Relaxed crystal structures

FeSO3·3H2O (P21/c), relaxed in r2SCAN+U+rVV10:
{"group": "P2_1/c", "cell": {"a": 7.226, "b": 7.898, "c": 9.065, "beta": 104.44}, "sites": [["Fe", "4e", 0.1602, 0.1439, 0.4799], ["H", "4e", 0.1462, 0.0665, 0.1196], ["H", "4e", 0.2423, -0.001, 0.9904], ["H", "4e", 0.3233, 0.5129, 0.2585], ["H", "4e", 0.3874, 0.1772, 0.7574], ["H", "4e", 0.4864, 0.0724, 0.3669], ["H", "4e", 0.4757, 0.7275, 0.0184], ["S", "4e", 0.1539, 0.7084, 0.8105], ["O", "4e", 0.0184, 0.1797, 0.2567], ["O", "4e", 0.1032, 0.6222, 0.9492], ["O", "4e", 0.2117, 0.1003, 0.0428], ["O", "4e", 0.3121, 0.6654, 0.3849], ["O", "4e", 0.3528, 0.077, 0.6911], ["O", "4e", 0.4253, 0.1707, 0.4008]]}

Fe(OH)2 (P-3m1), relaxed in r2SCAN+U+rVV10:
{"group": "P-3m1", "cell": {"a": 3.266, "c": 4.461}, "sites": [["Fe", "1a", 0, 0, 0], ["O", "2d", "1/3", "2/3", 0.228], ["H", "2d", "1/3", "2/3", 0.4441]]}

Fe(OH)2 (P-3m1), relaxed in HSE06+D3:
{"group": "P-3m1", "cell": {"a": 3.244, "c": 4.465}, "sites": [["Fe", "1a", 0, 0, 0], ["O", "2d", "1/3", "2/3", 0.2278], ["H", "2d", "1/3", "2/3", 0.4425]]}

FeSO4 (Cmcm), relaxed in r2SCAN+U+rVV10:
{"group": "Cmcm", "cell": {"a": 5.275, "b": 7.946, "c": 6.527}, "sites": [["Fe", "4a", 0, 0, 0], ["S", "4c", 0, 0.352, 0.25], ["O", "8f", 0, 0.2511, 0.0624], ["O", "8g", 0.2311, 0.4612, 0.25]]}

Fe3H9S2O15 (P1), relaxed in r2SCAN+U+rVV10:
{"group": "P1", "cell": {"a": 6.98, "b": 6.986, "c": 6.993, "alpha": 63.67, "beta": 62.9, "gamma": 63.66}, "sites": [["Fe", "1a", 0, 0, 0], ["Fe", "1a", -0.0008, 0.5032, 0.4884], ["Fe", "1a", 0.4937, 0.0121, 0.492], ["H", "1a", 0.1385, -0.0796, 0.4747], ["H", "1a", 0.282, 0.6915, 0.1819], ["H", "1a", 0.3059, 0.7227, 0.8016], ["H", "1a", 0.3055, 0.3084, 0.2115], ["H", "1a", 0.6863, 0.7013, 0.7798], ["H", "1a", 0.6994, 0.2816, 0.1952], ["H", "1a", 0.7139, 0.3028, 0.804], ["H", "1a", 0.884, 0.9003, 0.5663], ["H", "1a", 0.9322, 0.0988, 0.607], ["S", "1a", 0.3039, 0.3222, 0.8037], ["S", "1a", 0.6772, 0.6933, 0.1895], ["O", "1a", 0.1172, 0.7367, 0.2287], ["O", "1a", 0.1622, 0.1836, 0.9947], ["O", "1a", 0.1653, 0.5103, 0.6644], ["O", "1a", 0.2594, 0.2686, 0.3753], ["O", "1a", 0.2647, 0.8857, 0.7597], ["O", "1a", 0.3911, 0.4117, 0.8917], ["O", "1a", 0.4975, 0.1835, 0.6628], ["O", "1a", 0.4822, 0.8333, 0.3302], ["O", "1a", 0.5918, 0.6021, 0.1016], ["O", "1a", 0.7256, 0.1241, 0.2213], ["O", "1a", 0.745, 0.7545, 0.6154], ["O", "1a", 0.8125, 0.5066, 0.3318], ["O", "1a", 0.8189, 0.8313, 0.9988], ["O", "1a", 0.8786, 0.2517, 0.7443], ["O", "1a", 0.9788, 0.0057, 0.5048]]}

FeO2H (Cmcm), relaxed in r2SCAN+U+rVV10:
{"group": "Cmcm", "cell": {"a": 3.056, "b": 11.815, "c": 3.866}, "sites": [["Fe", "4c", 0, 0.3274, 0.25], ["O", "4c", 0, 0.7066, 0.25], ["O", "4c", 0, 0.9389, 0.25], ["H", "4a", 0, 0, 0]]}
